Relaxed point defects in Mg6SeS5 (C2/m)

Each is one defect in a periodic cell, named by the atoms that it adds and removes. Nearby atoms may have rearranged, and its site needn't be the most stable one. Unless it was free, the lattice is the bulk crystal's, which may come from another functional.

One S vacancy (Mg24S19Se4, charge -2), relaxed in r2SCAN:
47
Lattice="-5.3593 5.5692 6.0591 -5.3593 -5.5692 6.0591 7.5012 5.5692 6.0626" pbc="T T T"
S -1.073 1.675 3.023
Mg -0.152 3.704 4.297
Mg -3.227 -1.883 4.517
Mg -3.228 1.878 4.528
Mg 0.022 -0.002 4.557
S -5.327 -1.865 6.031
S 1.059 1.854 6.046
S -2.159 3.729 6.04
Se -2.194 -0.003 6.102
S -5.341 1.832 6.068
S 4.297 3.711 6.062
Mg 2.154 3.666 7.546
Mg -4.274 -3.691 7.594
Mg -1.062 -1.906 7.568
Mg -1.072 1.9 7.559
Mg -4.276 3.685 7.579
Mg -1.138 5.571 7.575
Mg 5.336 5.563 7.554
Mg -4.69 -0.041 7.855
S 3.177 5.573 9.043
S -3.158 -1.891 9.085
S -0.002 -0.006 9.085
S -3.206 1.863 9.071
S 3.159 1.888 9.088
S -0.015 3.702 9.08
S -6.432 3.887 9.085
S -3.178 5.557 9.127
S 0.015 7.433 9.09
Mg -8.181 0.032 10.318
Mg -5.549 1.854 10.376
Mg -2.099 -0.003 10.583
Mg 1.058 1.9 10.599
Mg -2.169 3.653 10.62
Mg 1.136 5.561 10.595
Mg -2.155 7.464 10.623
Mg 1.072 9.231 10.613
Se -4.348 -0.003 12.046
Se -10.668 0.001 12.063
S -1.061 1.85 12.12
S -7.537 1.856 12.134
S -4.298 3.714 12.112
Se -1.013 5.561 12.183
Mg -3.192 1.906 13.607
Mg -3.264 5.571 13.648
Mg 0.19 3.709 13.855
Mg 0.151 7.426 13.874
S -2.155 3.698 15.153

One S vacancy (Mg24S19Se4, charge -1, atomic moments summing to 0.3 μB), relaxed in r2SCAN:
47
Lattice="-5.3593 5.5692 6.0591 -5.3593 -5.5692 6.0591 7.5012 5.5692 6.0626" pbc="T T T"
S -1.071 1.748 3.025
Mg -0.115 3.706 4.389
Mg -3.23 -1.896 4.519
Mg 0.03 -0.004 4.54
Mg -3.23 1.889 4.52
S 1.06 1.867 6.045
S -2.154 3.719 6.049
S -5.348 -1.853 6.051
Se -2.19 -0.003 6.09
S -5.349 1.844 6.058
S 4.298 3.696 6.066
Mg -4.274 -3.68 7.589
Mg -1.055 -1.905 7.576
Mg -1.057 1.9 7.574
Mg -4.272 3.673 7.588
Mg 2.169 3.668 7.568
Mg -1.13 5.565 7.584
Mg 5.327 5.567 7.571
Mg -4.545 -0.01 7.746
S -3.204 -1.868 9.088
S -0.001 -0.003 9.086
S -3.211 1.854 9.087
S 3.202 1.86 9.082
S -0.002 3.704 9.086
S -6.433 3.814 9.083
S -3.199 5.566 9.093
S 3.197 5.567 9.076
S 0.001 7.427 9.084
Mg -8.321 0.003 10.423
Mg -5.482 1.854 10.449
Mg -2.084 -0.005 10.59
Mg 1.054 1.899 10.595
Mg -2.173 3.667 10.6
Mg 1.129 5.566 10.586
Mg -2.17 7.464 10.602
Mg 1.054 9.232 10.595
Se -10.672 -0.004 12.076
Se -4.325 -0.003 12.065
S -7.514 1.846 12.115
S -1.063 1.867 12.122
S -4.299 3.695 12.106
Se -1.036 5.565 12.164
Mg -3.188 1.896 13.629
Mg -3.278 5.566 13.639
Mg 0.121 3.708 13.78
Mg 0.114 7.424 13.782
S -2.149 3.708 15.143

One Se vacancy (Mg24S20Se3, charge -2), relaxed in r2SCAN:
47
Lattice="-5.3593 5.5692 6.0591 -5.3593 -5.5692 6.0591 7.5012 5.5692 6.0626" pbc="T T T"
S -1.104 1.857 3.031
Mg -3.254 -1.876 4.524
Mg 0.049 0.007 4.496
Mg -3.252 1.877 4.535
Mg -0.032 3.67 4.504
S -2.097 3.701 6.044
S -5.355 -1.712 6.054
Se -2.099 -0.008 6.094
S 1.088 1.861 6.061
S 4.292 3.726 6.074
Se 1.077 5.568 6.059
Mg -4.447 -3.793 7.342
Mg -4.407 3.781 7.327
Mg 5.549 5.601 7.416
Mg -1.042 -1.922 7.627
Mg -4.352 0.001 7.621
Mg -1.031 1.913 7.625
Mg 2.193 3.666 7.617
Mg -1.122 5.566 7.617
S -3.275 5.571 9.017
S -3.231 -1.87 9.069
S -6.455 -0.002 9.117
S 3.239 1.835 9.11
S -3.231 1.874 9.063
S -6.447 3.732 9.061
S 0.023 3.696 9.109
S 3.244 5.572 9.051
S 0.023 7.437 9.104
S 0.063 -0.001 9.154
Mg -2.181 3.657 10.545
Mg -2.168 7.489 10.545
Mg -2.09 0.004 10.552
Mg -5.403 1.898 10.555
Mg 1.142 5.568 10.552
Mg -8.776 -0.033 10.769
Mg 1.197 1.788 10.843
Mg 1.236 9.362 10.828
S -7.501 1.845 12.097
S -1.111 1.867 12.126
S -4.3 3.709 12.108
Se -1.11 5.575 12.077
S 2.144 7.281 12.115
Mg 0.044 3.693 13.637
Mg 0.044 7.444 13.647
Mg -3.179 1.904 13.664
Mg -3.26 5.562 13.674
S -2.104 3.711 15.139

One Se vacancy (Mg24S20Se3, charge -1, atomic moments summing to 0.3 μB), relaxed in r2SCAN:
47
Lattice="-5.3593 5.5692 6.0591 -5.3593 -5.5692 6.0591 7.5012 5.5692 6.0626" pbc="T T T"
S -1.086 1.842 3.015
Mg -3.255 -1.885 4.528
Mg 0.061 0.002 4.509
Mg -3.252 1.883 4.53
Mg -0.031 3.672 4.504
S -2.138 3.714 6.05
Se -2.112 -0.003 6.07
S -5.354 1.775 6.053
S 1.077 1.866 6.057
S 4.296 3.721 6.063
Mg -4.384 -3.78 7.415
Mg -4.374 3.773 7.415
Mg 5.472 5.575 7.467
Mg -1.044 -1.914 7.612
Mg -4.35 0 7.61
Mg -1.043 1.911 7.611
Mg 2.182 3.67 7.61
Mg -1.106 5.569 7.612
S -3.247 5.569 9.03
S -3.225 -1.876 9.067
S -6.459 -0.001 9.106
S 0.036 0.001 9.141
S 3.233 1.837 9.101
S -3.226 1.876 9.067
S -6.442 3.731 9.071
S 0.016 3.694 9.104
S 3.247 5.57 9.065
S 0.016 7.443 9.105
Mg -2.105 0 10.559
Mg -5.393 1.896 10.562
Mg -2.168 3.659 10.56
Mg 1.138 5.569 10.563
Mg -2.166 7.482 10.56
Mg -8.692 -0.007 10.712
Mg 1.164 1.796 10.755
Mg 1.173 9.348 10.755
Se -4.283 -0.001 12.117
S -7.507 1.849 12.108
S -1.071 1.855 12.121
S -4.288 3.703 12.112
S 2.145 3.794 12.117
Se -1.098 5.572 12.102
Mg 0.043 3.686 13.642
Mg 0.045 7.453 13.643
Mg -3.18 1.9 13.667
Mg -3.272 5.567 13.661
S -2.123 3.727 15.156

One interstitial S atom (Mg24S21Se4, charge -2), relaxed in r2SCAN:
49
Lattice="-5.3593 5.5692 6.0591 -5.3593 -5.5692 6.0591 7.5012 5.5692 6.0626" pbc="T T T"
S -1.124 1.87 2.902
Mg -3.242 1.931 4.392
Mg -0.04 3.69 4.429
Mg -3.267 -1.872 4.509
Mg -0.04 0.058 4.529
S -2.189 3.729 5.496
Se -2.143 0.067 6.094
S 1.103 1.899 6.113
S 4.304 3.724 6.061
Se -5.308 5.502 6.064
S -5.256 -1.84 6.16
Se 0.99 5.488 6.19
Mg -4.309 -3.606 7.627
Mg -1.074 -1.861 7.616
Mg -4.343 -0.016 7.641
Mg -0.794 1.836 7.616
Mg 2.272 3.658 7.623
Mg 5.359 5.573 7.587
Mg -1.202 5.758 7.618
Mg -4.244 3.552 7.672
S -1.974 3.689 8.342
S -6.49 -0.022 8.95
S -3.176 -1.811 9.135
S 0.001 -0.009 9.132
S 3.365 1.783 9.056
S -6.458 3.718 9.086
S 3.328 5.637 9.083
S -0.012 7.44 9.109
S -3.47 5.984 9.239
S -3.604 1.537 9.347
S 0.662 3.638 9.347
Mg -8.551 -0.042 10.42
Mg -2.178 0 10.617
Mg 1.204 5.565 10.617
Mg -2.192 7.51 10.611
Mg 1.064 9.235 10.571
Mg -5.542 1.828 10.659
Mg 1.159 1.817 10.703
Mg -2.3 3.571 10.666
Se -1.092 5.534 12.041
S -1.093 1.831 12.099
S -7.545 1.898 12.125
S -4.368 3.728 12.126
S 2.146 7.433 12.085
Mg -3.247 1.863 13.611
Mg -0.032 3.68 13.626
Mg -3.274 5.574 13.615
Mg 0.062 7.433 13.616
S -2.285 3.7 15.005

One interstitial S atom (Mg24S21Se4, charge -1, atomic moments summing to 0.6 μB), loosely relaxed in r2SCAN:
49
Lattice="-5.3593 5.5692 6.0591 -5.3593 -5.5692 6.0591 7.5012 5.5692 6.0626" pbc="T T T"
S -1.122 1.905 3.008
Mg -3.395 -1.899 4.443
Mg -3.275 1.949 4.444
Mg -0.071 0.015 4.488
Mg -0.076 3.678 4.516
S -2.291 3.719 5.827
Se -2.215 -0.023 6.041
S 4.295 3.716 6.017
S 1.028 1.861 6.066
Se 1.006 5.534 6.103
S -5.292 -1.847 6.233
Mg -1.097 1.757 7.439
Mg 2.301 3.619 7.457
Mg -1.269 5.715 7.487
Mg -4.326 -3.615 7.639
Mg -1.106 -1.891 7.61
Mg 5.338 5.583 7.601
Mg -4.385 -0.03 7.651
Mg -4.136 3.67 7.655
S -1.183 3.709 8.703
S 3.386 1.737 9.012
S -3.196 -1.846 9.149
S -6.48 -0.056 9.069
S -0.044 0.034 9.077
S -6.475 3.722 9.068
S -3.458 5.731 9.091
S 3.357 5.705 9.063
S -0.048 7.412 9.079
S -3.49 1.719 9.154
S 1.039 3.709 9.429
Mg -8.571 -0.036 10.487
Mg 1.019 9.243 10.543
Mg -2.159 0.026 10.569
Mg -5.519 1.869 10.575
Mg -2.214 7.429 10.557
Mg 1.031 1.762 10.705
Mg -2.384 3.615 10.713
Mg 1.194 5.7 10.665
Se -1.099 5.539 12.047
S -7.569 1.886 12.099
S -1.118 1.857 12.087
S -4.381 3.715 12.135
S 2.119 7.458 12.116
Se 2.129 11.107 12.117
Mg -0.011 3.678 13.621
Mg -3.291 5.598 13.639
Mg 0.064 7.44 13.636
Mg -3.241 1.855 13.655
S -2.255 3.721 15.055

One interstitial Se atom (Mg24S20Se5, charge -2), relaxed in r2SCAN:
49
Lattice="-5.3593 5.5692 6.0591 -5.3593 -5.5692 6.0591 7.5012 5.5692 6.0626" pbc="T T T"
S -1.123 1.864 2.888
Mg -3.237 1.932 4.38
Mg -0.023 3.688 4.414
Mg -3.296 -1.874 4.5
Mg -0.043 0.063 4.523
S -2.169 3.725 5.448
Se -2.15 0.052 6.079
S 1.121 1.9 6.116
S 4.306 3.724 6.062
Se -5.303 5.505 6.06
S -5.254 -1.84 6.17
Se 1.006 5.488 6.19
Mg -4.308 -3.605 7.627
Mg -1.081 -1.855 7.625
Mg -4.342 -0.018 7.645
Mg -0.778 1.745 7.574
Mg 2.272 3.657 7.623
Mg 5.359 5.572 7.586
Mg -1.16 5.845 7.592
Mg -4.344 3.535 7.676
Se -1.97 3.695 8.328
S -6.49 -0.015 8.939
S -3.165 -1.805 9.135
S 0.008 -0.017 9.14
S 3.366 1.775 9.056
S -6.474 3.717 9.093
S 3.332 5.642 9.082
S -0.003 7.454 9.119
S -3.479 6.013 9.255
S -3.621 1.522 9.36
S 0.695 3.644 9.364
Mg -8.548 -0.046 10.413
Mg -2.177 0.004 10.618
Mg 1.205 5.567 10.623
Mg -2.185 7.513 10.615
Mg 1.074 9.24 10.574
Mg -5.554 1.822 10.657
Mg 1.152 1.817 10.711
Mg -2.318 3.562 10.745
Se -1.088 5.537 12.046
S -1.088 1.824 12.108
S -7.551 1.914 12.116
S -4.387 3.728 12.137
S 2.143 7.428 12.078
Mg -3.243 1.856 13.622
Mg -0.029 3.683 13.634
Mg -3.263 5.577 13.619
Mg 0.053 7.428 13.614
S -2.286 3.701 14.999

One interstitial Se atom (Mg24S20Se5, charge -1, atomic moments summing to 0.6 μB), loosely relaxed in r2SCAN:
49
Lattice="-5.3593 5.5692 6.0591 -5.3593 -5.5692 6.0591 7.5012 5.5692 6.0626" pbc="T T T"
S -1.11 1.906 3.033
Mg -3.53 -1.908 4.409
Mg -3.264 1.966 4.45
Mg -0.079 0.007 4.475
Mg -0.076 3.683 4.524
S -2.306 3.727 5.857
Se -2.238 -0.052 6.016
S 1.03 1.844 6.047
S 4.3 3.721 6.008
Se 1.014 5.54 6.101
S -5.311 -1.833 6.318
Mg -1.116 1.706 7.398
Mg 2.297 3.586 7.405
Mg -1.293 5.75 7.446
Mg -1.126 -1.889 7.609
Mg -4.217 3.673 7.642
Mg 5.337 5.584 7.606
Mg -4.329 -3.613 7.654
Mg -4.379 -0.03 7.676
Se -1.039 3.704 8.746
S 3.442 1.683 8.95
S -6.465 -0.053 9.097
S -0.05 0.026 9.069
S -3.481 1.743 9.145
S -6.477 3.728 9.066
S -3.45 5.705 9.075
S 3.382 5.777 9.054
S -0.049 7.416 9.068
S -3.184 -1.851 9.163
S 1.272 3.686 9.506
Mg -8.571 -0.03 10.489
Mg -2.205 7.415 10.549
Mg 1.016 9.25 10.536
Mg -2.165 0.026 10.57
Mg -5.528 1.876 10.565
Mg 0.933 1.731 10.714
Mg -2.42 3.612 10.744
Mg 1.181 5.727 10.659
Se -1.089 5.531 12.037
Se 2.116 -0.007 12.102
S -7.588 1.913 12.079
S -1.135 1.858 12.099
S -4.403 3.713 12.144
S 2.119 7.465 12.11
Mg -0.01 3.685 13.646
Mg -3.279 5.594 13.639
Mg 0.085 7.436 13.621
Mg -3.242 1.857 13.666
S -2.257 3.729 15.06

One interstitial Mg atom (Mg25S20Se4, charge +2), loosely relaxed in r2SCAN:
49
Lattice="-5.3593 5.5692 6.0591 -5.3593 -5.5692 6.0591 7.5012 5.5692 6.0626" pbc="T T T"
S -1.063 1.864 3.057
Mg -3.263 -1.932 4.496
Mg 0.106 0.002 4.494
Mg -3.261 1.936 4.497
Mg -0.035 3.699 4.491
Se -2.134 0.001 6.032
S 1.121 1.866 6.027
S -2.169 3.755 6.014
S 4.321 3.671 6.127
Se 1.035 5.573 6.089
Se 7.476 5.57 6.064
Mg -4.756 0.002 7.368
Mg -0.855 2.239 7.373
Mg -4.287 -3.698 7.568
Mg -4.287 3.703 7.57
Mg 2.199 3.668 7.633
Mg -1.163 5.572 7.61
Mg 5.372 5.573 7.687
Mg -2.177 0.002 8.415
S -3.244 -1.914 9.099
S -6.469 0.003 9.086
S 0.006 0.003 9.135
S 3.187 1.844 9.095
S -3.24 1.919 9.099
S -6.423 3.711 9.116
S 0.007 3.73 9.094
S -3.204 5.573 9.078
S 3.236 5.572 9.094
S 0.006 7.413 9.094
Mg -5.393 1.875 10.549
Mg 1.128 5.572 10.535
Mg -8.588 0.003 10.552
Mg 1.034 1.908 10.595
Mg -2.122 3.695 10.594
Mg -2.123 7.449 10.595
Mg 1.034 9.236 10.593
Mg -2.023 0.002 11.135
S -7.528 1.821 12.074
S -4.237 3.708 12.085
S 2.12 3.676 12.079
Se -1.031 5.572 12.12
S 2.12 7.469 12.078
S -1.041 1.903 12.186
Mg -6.211 3.336 13.43
Mg -3.235 5.572 13.624
Mg -3.16 1.906 13.692
Mg -0.005 3.659 13.697
Mg -0.004 7.483 13.697
S -2.172 3.73 15.154

One interstitial Mg atom (Mg25S20Se4, charge +1, atomic moments summing to 0.3 μB), loosely relaxed in r2SCAN:
49
Lattice="-5.3593 5.5692 6.0591 -5.3593 -5.5692 6.0591 7.5012 5.5692 6.0626" pbc="T T T"
S -1.082 1.843 3.073
Mg -3.253 -1.919 4.511
Mg 0.097 0.003 4.514
Mg -3.253 1.925 4.511
Mg 0.007 3.691 4.472
S 1.114 1.884 6.014
S -2.15 3.753 5.985
Se 0.979 5.573 6.131
Se -2.146 0.001 6.171
S 4.345 3.613 6.167
Mg -4.632 0.001 7.368
Mg -0.911 2.153 7.381
Mg -4.3 -3.727 7.513
Mg -4.3 3.731 7.514
Mg -1.186 5.571 7.609
Mg 2.173 3.627 7.65
Mg 5.389 5.571 7.723
Mg -2.162 0 8.813
S -3.327 -2.019 8.955
S 0.178 0.006 8.986
S -3.322 2.023 8.954
S -6.442 0.002 9.055
S 3.22 1.843 9.096
S -6.439 3.73 9.132
S -0.01 3.714 9.076
S -3.208 5.571 9.07
S 3.224 5.572 9.096
S -0.012 7.433 9.075
Mg -8.556 0.002 10.54
Mg -5.35 1.882 10.529
Mg 1.018 1.888 10.55
Mg 1.103 5.573 10.529
Mg 1.017 9.257 10.549
Mg -2.159 3.658 10.553
Mg -2.161 7.486 10.553
Mg -2.024 0.003 11.399
S -7.509 1.818 12.043
S 2.111 3.687 12.047
S 2.111 7.456 12.049
Se 2.109 0.002 12.105
S -4.244 3.691 12.072
Se -1.058 5.573 12.085
S -1.014 1.962 12.227
Mg -6.27 3.418 13.434
Mg -3.194 5.572 13.58
Mg -3.187 1.948 13.71
Mg 0.025 3.69 13.702
Mg 0.026 7.455 13.701
S -2.14 3.732 15.155

S in place of one Mg atom (Mg23S21Se4, charge +2), loosely relaxed in r2SCAN:
48
Lattice="-5.3593 5.5692 6.0591 -5.3593 -5.5692 6.0591 7.5012 5.5692 6.0626" pbc="T T T"
S -1.041 1.9 3.068
Mg -3.276 -1.908 4.547
Mg 0.034 -0.023 4.499
Mg -3.243 1.853 4.521
S -0.023 3.691 4.609
S 1.003 1.997 5.939
S -1.964 3.714 5.932
S 4.266 3.717 6.011
Se 1.015 5.462 5.967
Se -2.141 -0.013 6.067
S -5.346 1.866 6.082
Se -5.34 5.552 6.079
Mg -0.968 -1.904 7.52
Mg 5.256 5.519 7.531
Mg -4.262 -3.664 7.578
Mg -4.343 -0.003 7.575
Mg -1.059 1.879 7.629
Mg 2.187 3.668 7.624
Mg -1.136 5.592 7.637
Mg -4.405 3.665 7.698
S 0.021 -0.003 9.05
S 0.018 7.426 9.05
S -3.304 -1.846 9.145
S 3.215 1.838 9.06
S -3.223 1.874 9.066
S -6.495 3.708 9.101
S 0.004 3.712 9.08
S -3.223 5.543 9.07
S 3.199 5.584 9.053
S -6.392 -0.092 9.153
Mg -2.062 0.015 10.535
Mg -2.149 7.462 10.54
Mg -8.526 0.042 10.577
Mg -5.404 1.934 10.577
Mg 1.044 1.901 10.587
Mg -2.15 3.671 10.564
Mg 1.119 5.563 10.583
Mg 1.05 9.233 10.596
S -1.101 1.837 12.129
S -7.5 1.861 12.13
S -4.252 3.709 12.107
S 2.122 3.711 12.106
Se -1.099 5.595 12.141
Mg 0.031 3.661 13.642
Mg -0.025 7.541 13.579
Mg -3.125 1.986 13.723
Mg -3.191 5.461 13.758
S -2.112 3.71 15.209

S in place of one Mg atom (Mg23S21Se4, charge -2), loosely relaxed in r2SCAN:
48
Lattice="-5.3593 5.5692 6.0591 -5.3593 -5.5692 6.0591 7.5012 5.5692 6.0626" pbc="T T T"
S -1.912 1.873 2.787
S -0.086 2.215 3.537
Mg -3.205 -1.842 4.548
Mg 0.209 0.04 4.635
Mg -3.388 2.012 4.697
Se -2.118 0.073 6.029
Se -5.356 -5.486 6.145
S -5.34 -1.829 6.118
S -2.24 3.743 6.132
S 4.313 3.708 6.082
S 1.252 1.783 6.285
Mg -0.98 1.977 7.505
Mg 5.234 5.462 7.526
Mg -4.066 -3.603 7.605
Mg -0.933 -1.838 7.59
Mg -4.235 3.728 7.63
Mg 2.135 3.677 7.609
Mg -1.059 5.542 7.559
Mg -4.318 -0.035 7.71
S -2.908 -1.761 9.009
S -6.479 0.106 9.03
S 0.02 0.088 9.14
S -3.237 1.879 9.073
S 0.012 3.704 9.128
S -6.387 3.813 9.124
S -3.063 5.546 9.119
S 3.108 5.498 9.104
S 0.03 7.434 9.112
S 3.274 1.899 9.194
Mg -8.446 -0.015 10.612
Mg -2.135 0.039 10.564
Mg -5.361 1.847 10.577
Mg 1.058 1.925 10.631
Mg -2.154 3.662 10.566
Mg 1.104 5.592 10.594
Mg -2.207 7.535 10.593
Mg 1.011 9.299 10.598
S -1.146 1.876 12.03
Se -4.27 0.012 12.131
S -7.448 1.893 12.118
S -4.269 3.717 12.121
Se -1.073 5.604 12.106
S 2.098 7.454 12.155
Mg -3.206 1.866 13.646
Mg 0.008 3.867 13.6
Mg 0.029 7.499 13.72
Mg -3.235 5.606 13.766
S -2.293 3.807 15.195

S in place of one Mg atom (Mg23S21Se4, charge -4), relaxed in r2SCAN:
48
Lattice="-5.3593 5.5692 6.0591 -5.3593 -5.5692 6.0591 7.5012 5.5692 6.0626" pbc="T T T"
S -1.505 1.441 2.417
S 0.16 2.891 4.228
Mg -3.189 -1.857 4.538
Mg 0.024 0.396 4.465
Mg -2.241 2.412 4.464
Mg 2.484 2.236 4.585
Se -2.136 0.19 5.932
S 4.174 3.55 5.959
S -5.323 -1.859 6.079
Se 1.103 5.583 6.078
S -2.276 3.895 6.353
S 1.245 1.548 6.609
Mg 5.018 5.283 7.367
Mg -0.845 -1.834 7.48
Mg -4.381 0.052 7.612
Mg -1.008 1.938 7.611
Mg 2.049 3.618 7.647
Mg -4.387 3.707 7.602
Mg -1.075 5.693 7.619
Mg -4.532 -3.409 7.998
S -2.836 -1.627 8.756
S -6.517 0.076 9.019
S -3.258 1.904 9.055
S -6.436 3.69 9.088
S 3.102 5.362 9.052
S -3.226 5.713 9.144
S 0.107 7.428 9.067
S 0.059 -0.031 9.194
S 3.277 1.85 9.228
S -0.064 3.719 9.161
Mg -2.167 0.017 10.5
Mg -5.409 1.827 10.586
Mg 1.05 1.875 10.619
Mg -2.234 3.724 10.569
Mg 1.13 5.614 10.597
Mg 1.075 9.161 10.604
Mg -8.445 0.069 10.686
S -1.176 1.85 11.943
S -7.45 1.923 12.115
S -4.245 3.701 12.095
Se -1.066 5.515 12.104
S 2.061 7.409 12.159
Mg 0.02 3.651 13.575
Mg -3.161 1.804 13.655
Mg 0.008 7.408 13.658
Mg -3.076 5.41 13.893
S -2.045 3.594 15.213
Se -3.232 5.52 18.11

S in place of one Mg atom (Mg23S21Se4, charge +1, atomic moments summing to 0.7 μB), loosely relaxed in r2SCAN:
48
Lattice="-5.3593 5.5692 6.0591 -5.3593 -5.5692 6.0591 7.5012 5.5692 6.0626" pbc="T T T"
S -1.141 1.695 2.888
Mg -0.011 -0.04 4.433
Mg -3.275 -1.901 4.543
Mg -3.223 1.8 4.458
S -0.113 3.524 4.869
S 0.958 2.045 5.936
S -1.917 3.683 5.936
S 4.283 3.71 6.042
Se -5.271 5.52 6.032
Se -2.13 0.022 6.063
S -5.311 1.874 6.062
Mg 5.27 5.536 7.523
Mg -4.282 -3.653 7.609
Mg -1.035 -1.897 7.567
Mg -4.355 -0.026 7.62
Mg 2.194 3.752 7.629
Mg -1.077 5.651 7.643
Mg -1.087 1.831 7.722
Mg -4.467 3.659 7.725
S -3.146 -1.845 9.043
S -6.473 0.045 9.036
S 3.157 1.855 9.037
S -3.216 5.544 9.047
S 0.04 0.008 9.078
S -3.236 1.89 9.06
S -6.508 3.677 9.112
S -0.008 3.728 9.058
S 3.2 5.556 9.092
S 0.039 7.448 9.094
Mg -8.502 0.078 10.502
Mg -2.119 7.511 10.491
Mg -2.099 -0.014 10.562
Mg -5.422 1.879 10.583
Mg 1.047 1.908 10.59
Mg -2.175 3.675 10.573
Mg 1.12 5.578 10.589
Mg 1.065 9.223 10.619
S -7.509 1.848 12.109
S -1.069 1.866 12.082
S 2.13 3.721 12.099
S -4.285 3.783 12.105
Se -1.148 5.61 12.103
Se -4.228 0.121 12.172
Mg 0.008 7.452 13.629
Mg -3.132 1.957 13.676
Mg 0.071 3.658 13.665
Mg -3.181 5.403 13.793
S -2.088 3.677 15.185

S in place of one Mg atom (Mg23S21Se4, charge -1, atomic moments summing to 0.7 μB), loosely relaxed in r2SCAN:
48
Lattice="-5.3593 5.5692 6.0591 -5.3593 -5.5692 6.0591 7.5012 5.5692 6.0626" pbc="T T T"
S -1.768 1.834 2.908
S -0.015 2.459 3.637
Mg -3.219 -1.851 4.548
Mg 0.194 -0.033 4.613
Mg -3.409 2.024 4.715
Se -2.114 0.063 6.032
Se -5.35 -5.488 6.134
S -5.344 -1.84 6.132
S -2.246 3.74 6.142
S 4.296 3.714 6.073
S 1.181 1.786 6.196
Mg -1.027 1.969 7.541
Mg 5.264 5.451 7.524
Mg -4.044 -3.634 7.578
Mg -0.947 -1.855 7.567
Mg -4.246 3.712 7.627
Mg 2.131 3.701 7.592
Mg -1.066 5.539 7.552
Mg -4.338 -0.01 7.681
S -2.957 -1.77 9.014
S -6.493 0.107 9.02
S 0.008 0.062 9.125
S -3.221 1.875 9.092
S 3.235 1.909 9.141
S 0.013 3.72 9.123
S -6.387 3.792 9.124
S 3.17 5.545 9.116
S -3.115 5.564 9.113
S 0.021 7.434 9.104
Mg -8.45 -0.019 10.604
Mg -2.128 0.041 10.591
Mg -5.361 1.833 10.57
Mg 1.062 1.929 10.62
Mg -2.148 3.666 10.58
Mg 1.113 5.589 10.595
Mg -2.162 7.515 10.576
Mg 1.013 9.292 10.59
Se -4.262 0.017 12.135
S -7.448 1.888 12.095
S -1.093 1.888 12.097
S -4.258 3.7 12.127
Se -1.086 5.606 12.099
S 2.084 7.45 12.155
Mg -0.035 3.848 13.619
Mg -3.201 1.862 13.654
Mg -3.254 5.577 13.726
Mg 0.012 7.493 13.707
S -2.259 3.796 15.183

S in place of one Mg atom (Mg23S21Se4, charge -3, atomic moments summing to 0.7 μB), loosely relaxed in r2SCAN:
48
Lattice="-5.3593 5.5692 6.0591 -5.3593 -5.5692 6.0591 7.5012 5.5692 6.0626" pbc="T T T"
S -1.444 1.736 2.385
S 0.009 2.455 4.357
Mg -2.617 2.171 4.474
Mg -3.214 -1.853 4.557
Mg 0.083 0.047 4.581
Mg 2.687 2.077 4.589
Se -2.152 0.105 6.016
S 4.247 3.652 6.011
Se 1.085 5.567 6.077
S -2.297 3.829 6.272
S 1.275 1.718 6.607
Mg 5.155 5.412 7.423
Mg -0.93 -1.857 7.559
Mg -4.366 0.024 7.617
Mg -1.012 1.987 7.567
Mg -4.344 3.703 7.599
Mg -1.09 5.625 7.594
Mg 2.149 3.701 7.683
Mg -4.386 -3.555 7.783
S -2.954 -1.727 8.877
S -6.488 0.078 9.008
S 0.08 7.43 9.048
S -3.258 1.888 9.062
S -6.416 3.76 9.107
S 3.182 5.492 9.067
S -3.204 5.642 9.113
S 0.03 -0.004 9.167
S 3.305 1.876 9.227
S -0.029 3.759 9.153
Mg -2.17 0.011 10.52
Mg -2.211 3.709 10.549
Mg -5.4 1.821 10.587
Mg 1.037 1.913 10.604
Mg 1.145 5.645 10.585
Mg 1.059 9.198 10.59
Mg -8.431 0.027 10.651
S -1.191 1.876 11.946
S -7.476 1.908 12.137
S -4.283 3.729 12.105
S 2.162 3.761 12.089
Se -1.098 5.609 12.072
S 2.098 7.446 12.15
Mg -0.016 3.796 13.537
Mg -3.169 1.824 13.634
Mg 0.023 7.454 13.661
Mg -3.141 5.482 13.857
S -2.106 3.676 15.177
Se -3.217 5.572 18.123

Se in place of one Mg atom (Mg23S20Se5, charge -2), relaxed in r2SCAN:
48
Lattice="-5.3593 5.5692 6.0591 -5.3593 -5.5692 6.0591 7.5012 5.5692 6.0626" pbc="T T T"
S -2.006 1.844 2.788
Se -0.069 2.38 3.577
Mg -3.203 -1.837 4.541
Mg 0.221 0.04 4.645
Mg -3.403 2.026 4.733
Se -2.114 0.073 6.028
Se -5.359 -5.477 6.141
S -5.338 -1.824 6.108
S 4.307 3.689 6.074
S -2.241 3.757 6.146
S 1.266 1.777 6.299
Mg -0.983 1.97 7.515
Mg 5.245 5.427 7.52
Mg -4.043 -3.608 7.556
Mg -0.92 -1.843 7.584
Mg -4.249 3.73 7.629
Mg 2.128 3.678 7.615
Mg -1.049 5.546 7.564
Mg -4.319 -0.035 7.707
S -2.886 -1.756 9.018
S -6.48 0.122 9.031
S 0.023 0.083 9.138
S -3.244 1.879 9.064
S 0 3.702 9.121
S -6.382 3.806 9.131
S -3.065 5.542 9.116
S 3.102 5.484 9.094
S 0.032 7.432 9.117
S 3.275 1.9 9.204
Mg -8.453 -0.017 10.606
Mg -2.132 0.047 10.564
Mg -5.351 1.848 10.575
Mg 1.052 1.926 10.625
Mg -2.153 3.655 10.566
Mg 1.106 5.584 10.588
Mg -2.187 7.515 10.585
Mg 1.01 9.298 10.601
S -1.145 1.867 12.023
Se -4.275 0 12.118
S -7.434 1.887 12.104
S -4.263 3.716 12.123
Se -1.069 5.597 12.1
S 2.08 7.446 12.161
Mg -3.201 1.854 13.641
Mg 0.019 3.858 13.603
Mg 0.015 7.497 13.72
Mg -3.22 5.603 13.78
S -2.305 3.803 15.201
